Relaxed structures: Pnma Cs2S(101) on P42/m La2Pd2O5(100)

1 cell of Cs2S(101) on 2 of La2Pd2O5(100), with [010] along [001]; the film is strained by +4.8% and −0.5% in the plane and −2.1% along its normal. The learned potential PET-MAD placed the film on the substrate, for up to three pairs of terminations. DFT then relaxed up to 6 Å on each side of the interface, with the rest of the substrate held and the rest of the film rigid, and the same atoms of each slab alone.

The interface (24 Cs, 32 La, 80 O, 32 Pd and 12 S atoms), relaxed in r2SCAN+rVV10:
180
Lattice="5.6108 0 0 0 13.3557 0 0 0 60.48" pbc="T T F"
O 4.082 0.408 6.827
O 4.082 7.086 6.827
La 5.45 1.923 7.532
La 5.45 8.601 7.532
O 4.24 3.913 8.101
O 1.417 3.99 8.051
O 4.24 10.591 8.101
O 1.417 10.667 8.051
La 2.979 5.958 8.357
La 2.979 12.636 8.357
Pd 2.761 2.702 8.817
Pd 2.761 9.38 8.817
O 1.38 1.311 9.347
O 1.38 7.989 9.347
Pd 0.048 4.626 9.384
Pd 0.048 11.304 9.384
O 4.141 1.349 9.473
O 4.141 8.027 9.473
O 4.185 5.35 10.618
O 4.185 12.028 10.618
Pd 5.609 2.057 10.695
O 1.47 5.348 10.654
Pd 5.609 8.735 10.695
O 1.47 12.026 10.654
Pd 2.825 3.996 11.308
Pd 2.825 10.674 11.308
La 2.797 0.708 11.603
La 2.797 7.385 11.603
O 1.382 2.719 12.028
O 4.261 2.724 12.047
O 1.382 9.397 12.028
O 4.261 9.402 12.047
La 0 4.918 12.65
La 0 11.596 12.65
O 1.403 0 13.363
O 4.208 0 13.363
O 1.403 6.678 13.363
O 4.208 6.678 13.363
La 0 1.76 14.076
La 0 8.438 14.076
O 1.36 3.973 14.702
O 4.251 3.973 14.702
O 1.36 10.651 14.702
O 4.251 10.651 14.702
La 2.805 5.965 15.123
La 2.805 12.643 15.123
Pd 2.805 2.705 15.427
Pd 2.805 9.383 15.427
O 1.445 1.339 16.068
O 4.165 1.339 16.068
Pd 0 4.614 16.068
O 1.445 8.017 16.068
O 4.165 8.017 16.068
Pd 0 11.291 16.068
Pd 0 2.064 17.336
O 1.445 5.339 17.336
O 4.165 5.339 17.336
Pd 0 8.742 17.336
O 1.445 12.017 17.336
O 4.165 12.017 17.336
Pd 2.805 3.973 17.977
Pd 2.805 10.651 17.977
La 2.805 0.713 18.281
La 2.805 7.391 18.281
O 1.36 2.705 18.702
O 4.251 2.705 18.702
O 1.36 9.383 18.702
O 4.251 9.383 18.702
La 0 4.918 19.328
La 0 11.596 19.328
O 1.403 0 20.041
O 4.208 0 20.041
O 1.403 6.678 20.041
O 4.208 6.678 20.041
La 0 1.76 20.754
La 0 8.438 20.754
O 1.36 3.973 21.38
O 4.251 3.973 21.38
O 1.36 10.651 21.38
O 4.251 10.651 21.38
La 2.805 5.965 21.801
La 2.805 12.643 21.801
Pd 2.805 2.705 22.105
Pd 2.805 9.383 22.105
O 1.445 1.339 22.746
O 4.165 1.339 22.746
Pd 0 4.614 22.746
O 1.445 8.017 22.746
O 4.165 8.017 22.746
Pd 0 11.291 22.746
Pd 0 2.064 24.014
O 1.445 5.339 24.014
O 4.165 5.339 24.014
Pd 0 8.742 24.014
O 1.445 12.017 24.014
O 4.165 12.017 24.014
Pd 2.805 3.973 24.655
Pd 2.805 10.651 24.655
La 2.805 0.713 24.959
La 2.805 7.391 24.959
O 1.36 2.705 25.38
O 4.251 2.705 25.38
O 1.36 9.383 25.38
O 4.251 9.383 25.38
La 0 4.918 26.006
La 0 11.596 26.006
O 1.403 0 26.719
O 4.208 0 26.719
O 1.403 6.678 26.719
O 4.208 6.678 26.719
La 0 1.76 27.432
La 0 8.438 27.432
O 1.348 10.63 28.027
O 1.333 3.982 28.077
O 4.242 3.982 28.1
O 4.234 10.632 28.05
La 2.812 5.96 28.483
La 2.819 12.625 28.463
Pd 2.786 2.714 28.794
Pd 2.788 9.36 28.773
O 4.142 1.341 29.412
O 1.419 1.352 29.437
O 1.426 8.004 29.443
O 4.135 7.993 29.418
Pd 0.007 11.294 29.392
Pd 0.001 4.632 29.475
O 1.494 12.017 30.57
Pd 5.559 2.077 30.701
O 1.481 5.344 30.674
Pd 5.559 8.73 30.686
O 4.24 12.046 30.746
O 4.247 5.36 30.862
Pd 2.839 3.984 31.333
Pd 2.85 10.654 31.261
La 2.636 0.725 31.571
La 2.624 7.358 31.634
O 1.35 2.746 32.031
O 4.184 9.338 32.039
O 1.377 9.425 31.968
O 4.189 2.674 32.052
La 0.161 11.381 32.605
La 0.208 4.74 32.83
O 1.673 13.039 33.242
O 1.435 6.545 33.319
Cs 5.086 1.222 34.341
Cs 2.514 9.358 34.834
S 5.181 11.188 35.359
S 5.386 4.069 35.672
Cs 5.409 7.38 35.997
Cs 2.341 12.903 36.212
Cs 2.558 4.653 37.556
S 2.502 8.051 38.055
Cs 5.246 10.728 38.585
Cs 5.291 1.741 38.881
S 2.471 12.957 39.541
Cs 5.28 7.033 39.959
Cs 2.472 9.834 40.956
S 5.282 3.986 41.444
Cs 2.474 1.952 41.909
Cs 5.279 12.386 42.388
Cs 2.477 5.943 42.673
S 5.277 8.98 42.804
S 2.475 13.205 44.548
Cs 5.277 2.883 44.676
Cs 2.476 9.797 44.96
Cs 5.281 6.878 45.444
S 2.472 4.841 45.907
Cs 5.28 12.349 46.393
Cs 2.472 1.795 47.39
S 5.282 9.302 47.878
Cs 2.479 7.302 48.329
Cs 2.485 11.269 49.038
Cs 5.283 4.362 49.06
S 5.268 0.858 49.408
S 2.477 5.214 50.985
Cs 5.278 7.988 50.968
Cs 2.468 1.919 51.349
S 2.469 9.861 52.068
Cs 5.282 11.801 52.138
Cs 2.465 6.996 53.663

The strained slab of Pnma Cs2S(101) alone (24 Cs and 12 S atoms), relaxed in r2SCAN+rVV10:
36
Lattice="5.6108 0 0 0 13.3557 0 0 0 33.6" pbc="T T F"
Cs 5.272 1.797 6.881
Cs 2.477 10.392 8.432
S 5.282 12.307 8.398
Cs 5.284 6.916 9.163
S 5.289 3.611 9.512
Cs 2.474 0.842 9.563
S 2.481 8 11.043
Cs 2.482 4.506 11.418
Cs 5.286 10.916 11.449
Cs 5.284 1.542 12.168
S 2.479 12.888 12.665
Cs 5.289 7.06 13.064
Cs 2.481 9.862 14.061
S 5.291 4.013 14.549
Cs 2.484 1.98 15.014
Cs 5.288 12.414 15.493
Cs 2.486 5.971 15.778
S 5.286 9.008 15.909
S 2.484 13.233 17.653
Cs 5.286 2.911 17.781
Cs 2.485 9.825 18.065
Cs 5.29 6.906 18.549
S 2.482 4.869 19.012
Cs 5.289 12.376 19.498
Cs 2.481 1.822 20.495
S 5.291 9.33 20.983
Cs 2.489 7.329 21.433
Cs 2.495 11.296 22.143
Cs 5.292 4.39 22.165
S 5.278 0.885 22.513
S 2.487 5.241 24.09
Cs 5.288 8.015 24.073
Cs 2.477 1.947 24.454
S 2.478 9.889 25.173
Cs 5.291 11.828 25.243
Cs 2.474 7.024 26.768

The interface (24 Cs, 32 La, 80 O, 32 Pd and 12 S atoms), relaxed in r2SCAN+rVV10:
180
Lattice="5.6108 0 0 0 13.3557 0 0 0 61.44" pbc="T T F"
O 4.082 0.408 6.874
O 4.082 7.086 6.874
La 5.45 1.923 7.579
La 5.45 8.601 7.579
O 4.24 3.913 8.149
O 1.417 3.99 8.098
O 4.24 10.591 8.149
O 1.417 10.667 8.098
La 2.979 5.958 8.405
La 2.979 12.636 8.405
Pd 2.761 2.702 8.865
Pd 2.761 9.38 8.865
O 1.38 1.311 9.394
Pd 0.048 4.626 9.432
O 1.38 7.989 9.394
Pd 0.048 11.304 9.432
O 4.141 1.349 9.521
O 4.141 8.027 9.521
Pd 5.609 2.057 10.743
O 1.47 5.348 10.702
O 4.185 5.35 10.665
Pd 5.609 8.735 10.743
O 1.47 12.026 10.702
O 4.185 12.028 10.665
Pd 2.825 3.996 11.356
Pd 2.825 10.674 11.356
La 2.797 0.708 11.651
La 2.797 7.385 11.651
O 1.382 2.719 12.075
O 4.261 2.724 12.095
O 1.382 9.397 12.075
O 4.261 9.402 12.095
La 0 4.918 12.698
La 0 11.596 12.698
O 1.403 0 13.411
O 4.208 0 13.411
O 1.403 6.678 13.411
O 4.208 6.678 13.411
La 0 1.76 14.124
La 0 8.438 14.124
O 1.36 3.973 14.749
O 4.251 3.973 14.749
O 1.36 10.651 14.749
O 4.251 10.651 14.749
La 2.805 5.965 15.171
La 2.805 12.643 15.171
Pd 2.805 2.705 15.475
Pd 2.805 9.383 15.475
O 1.445 1.339 16.116
O 4.165 1.339 16.116
Pd 0 4.614 16.116
O 1.445 8.017 16.116
O 4.165 8.017 16.116
Pd 0 11.291 16.116
Pd 0 2.064 17.384
O 1.445 5.339 17.384
O 4.165 5.339 17.384
Pd 0 8.742 17.384
O 1.445 12.017 17.384
O 4.165 12.017 17.384
Pd 2.805 3.973 18.024
Pd 2.805 10.651 18.024
La 2.805 0.713 18.329
La 2.805 7.391 18.329
O 1.36 2.705 18.75
O 4.251 2.705 18.75
O 1.36 9.383 18.75
O 4.251 9.383 18.75
La 0 4.918 19.376
La 0 11.596 19.376
O 1.403 0 20.089
O 4.208 0 20.089
O 1.403 6.678 20.089
O 4.208 6.678 20.089
La 0 1.76 20.802
La 0 8.438 20.802
O 1.36 3.973 21.427
O 4.251 3.973 21.427
O 1.36 10.651 21.427
O 4.251 10.651 21.427
La 2.805 5.965 21.848
La 2.805 12.643 21.848
Pd 2.805 2.705 22.153
Pd 2.805 9.383 22.153
O 1.445 1.339 22.793
O 4.165 1.339 22.793
Pd 0 4.614 22.794
O 1.445 8.017 22.793
O 4.165 8.017 22.793
Pd 0 11.291 22.794
Pd 0 2.064 24.062
O 1.445 5.339 24.062
O 4.165 5.339 24.062
Pd 0 8.742 24.062
O 1.445 12.017 24.062
O 4.165 12.017 24.062
Pd 2.805 3.973 24.702
Pd 2.805 10.651 24.702
La 2.805 0.713 25.007
La 2.805 7.391 25.007
O 1.36 2.705 25.428
O 4.251 2.705 25.428
O 1.36 9.383 25.428
O 4.251 9.383 25.428
La 0 4.918 26.053
La 0 11.596 26.053
O 1.403 0 26.767
O 4.208 0 26.767
O 1.403 6.678 26.767
O 4.208 6.678 26.767
La 0 1.76 27.48
La 0 8.438 27.48
O 1.344 3.971 28.107
O 4.243 3.98 28.125
O 1.342 10.633 28.082
O 4.233 10.628 28.105
La 2.814 5.956 28.521
La 2.813 12.611 28.503
Pd 2.798 2.71 28.834
Pd 2.782 9.365 28.828
O 4.164 1.346 29.459
O 1.435 1.35 29.486
Pd 0.007 4.624 29.491
O 1.41 8.019 29.503
O 4.131 8.001 29.481
Pd 0.001 11.293 29.456
O 1.48 12.02 30.63
O 1.481 5.325 30.697
Pd 5.584 2.068 30.762
Pd 5.545 8.757 30.765
O 4.236 12.043 30.808
O 4.25 5.36 30.87
Pd 2.83 10.663 31.335
Pd 2.854 3.974 31.373
La 2.707 0.693 31.581
La 2.624 7.39 31.635
O 1.389 2.739 32.086
O 4.208 2.666 32.123
O 4.166 9.35 32.114
O 1.347 9.456 32.064
La 0.161 4.692 32.777
La 0.163 11.517 32.758
O 1.706 13.063 33.254
O 1.629 6.365 33.352
Cs 2.582 9.296 34.808
Cs 2.47 1.954 34.928
S 5.087 11.488 35.52
S 5.315 4.018 35.685
Cs 2.476 5.849 35.948
Cs 2.294 11.865 37.139
Cs 5.195 1.145 37.657
S 2.399 8.548 38.286
Cs 5.225 6.674 38.429
Cs 5.147 10.488 39.295
Cs 2.385 3.981 39.4
S 2.389 0.636 39.65
S 5.198 4.861 41.395
Cs 2.389 7.895 41.523
Cs 5.199 1.453 41.807
Cs 2.394 11.889 42.291
S 5.196 9.852 42.754
Cs 2.393 4.005 43.239
Cs 5.195 6.806 44.236
S 2.394 0.958 44.725
Cs 5.198 12.28 45.19
Cs 2.391 9.358 45.669
Cs 5.2 2.915 45.954
S 2.389 5.952 46.084
S 5.198 10.177 47.829
Cs 2.389 13.211 47.956
Cs 5.204 6.687 48.19
Cs 2.392 3.742 48.681
S 5.189 1.778 49.085
Cs 2.404 9.19 49.665
Cs 5.169 12.182 50.688
S 2.395 6.098 51.11
Cs 5.196 3.947 51.681
Cs 5.268 7.955 52.358
S 2.288 10.787 52.744
Cs 5.09 11.405 54.565

The strained slab of Pnma Cs2S(101) alone (24 Cs and 12 S atoms), relaxed in r2SCAN+rVV10:
36
Lattice="5.6108 0 0 0 13.3557 0 0 0 35.84" pbc="T T F"
Cs 1.684 12.875 7.232
S 4.548 0.007 8.896
Cs 3.022 3.117 9.111
Cs 2.634 6.99 9.968
S 0.017 4.8 10.435
Cs 2.149 12.023 11.001
Cs 5.243 1.654 11.933
S 2.4 9.064 12.551
Cs 5.239 7.096 12.952
Cs 2.353 4.138 13.42
Cs 5.122 10.981 13.676
S 2.397 0.642 13.796
S 5.206 4.866 15.54
Cs 2.397 7.9 15.668
Cs 5.207 1.459 15.952
Cs 2.401 11.895 16.436
S 5.203 9.858 16.899
Cs 2.4 4.01 17.385
Cs 5.202 6.812 18.382
S 2.402 0.963 18.87
Cs 5.205 12.285 19.335
Cs 2.399 9.364 19.814
Cs 5.208 2.92 20.099
S 2.397 5.958 20.23
S 5.206 10.182 21.974
Cs 2.397 13.216 22.102
Cs 5.212 6.693 22.335
Cs 2.399 3.748 22.827
S 5.197 1.783 23.23
Cs 2.412 9.195 23.81
Cs 5.176 12.187 24.833
S 2.403 6.103 25.255
Cs 5.203 3.953 25.826
Cs 5.276 7.96 26.503
S 2.296 10.793 26.889
Cs 5.097 11.41 28.711
